Relaxed structures from a DFT study of the aqueous cleavage of the Si-Ge bond of SiH(SiH3)2-GeH3 (a cluster model of SiGe) by HF2⁻; 3 further explicit waters

They can include metastable forms and fragments. Learned potentials proposed many of the starting structures.

The reactants' complex (2 F, 1 Ge, 17 H, 3 O and 3 Si atoms, charge -1, singlet), relaxed in B3LYP-D4 in a continuum of water:
26
pbc="F F F"
Si -0.109 -3.213 1.299
Si 0.054 -1.283 -0.02
Si -1.383 -1.471 -1.862
Ge 2.304 -1.046 -0.797
F -2.293 1.816 2.058
F -0.165 2.102 2.838
O 1.635 2.316 0.917
O -2.395 1.957 -0.673
O 0.278 2.306 -1.46
H -1.495 -3.404 1.807
H 0.809 -3.14 2.468
H 0.259 -4.407 0.492
H -0.318 -0.101 0.799
H -1.082 -2.741 -2.579
H -1.194 -0.348 -2.816
H -2.808 -1.506 -1.441
H 2.754 -2.35 -1.49
H 3.273 -0.764 0.369
H 2.426 0.101 -1.822
H -1.254 1.951 2.442
H 0.974 2.249 1.653
H 2.093 3.156 1.065
H -1.46 2.044 -0.961
H -2.35 1.89 0.305
H 0.654 1.575 -1.973
H 0.792 2.309 -0.614

The products' complex (2 F, 1 Ge, 17 H, 3 O and 3 Si atoms, charge -1, singlet), relaxed in B3LYP-D4 in a continuum of water:
26
pbc="F F F"
Si 1.974 1.554 0.343
Si -0.37 1.412 0.277
Si -1.437 -0.644 0.676
Ge 0.927 -0.021 4.155
F -0.67 2.108 1.841
F -0.043 0.662 -1.511
O 1.131 -1.658 -2.162
O -1.275 -2.329 -3.499
O -2.084 0.37 -3.215
H 2.514 2.17 1.588
H 2.586 0.201 0.221
H 2.489 2.361 -0.801
H -1.126 2.469 -0.443
H -2.058 -0.752 2.025
H -0.471 -1.772 0.546
H -2.515 -0.889 -0.324
H -0.572 0.007 4.499
H 1.116 -0.514 2.711
H 1.52 1.39 4.301
H -1.894 0.894 -4.008
H 1.248 -2.156 -1.339
H 0.755 -0.793 -1.876
H -0.412 -2.22 -3.044
H -1.651 -1.422 -3.473
H 1.653 -0.983 5.114
H -1.334 0.556 -2.602

An intermediate (2 F, 1 Ge, 17 H, 3 O and 3 Si atoms, charge -1, singlet), relaxed in B3LYP-D4 in a continuum of water:
26
pbc="F F F"
Si 0.346 -0.977 -1.397
Si 0.006 1.287 -0.916
Si 1.723 2.459 0.156
Ge 0.879 1.967 -3.188
F -0.79 0.814 0.829
F -0.652 -4.586 1.572
O 0.637 -0.603 2.574
O -2.845 -0.877 0.98
O -1.329 -2.49 2.579
H 1.719 -1.163 -1.945
H -0.605 -1.421 -2.456
H 0.192 -1.913 -0.25
H -1.305 1.931 -1.192
H 3.026 1.836 -0.207
H 1.772 3.871 -0.319
H 1.647 2.497 1.644
H 2.414 1.815 -3.445
H 0.611 3.464 -3.554
H 0.254 1.198 -4.399
H -0.93 -3.697 1.98
H 0.15 -0.008 1.953
H 0.726 -0.096 3.395
H -3.001 -1.234 0.092
H -2.128 -0.206 0.865
H -0.56 -1.869 2.664
H -1.957 -1.998 1.987
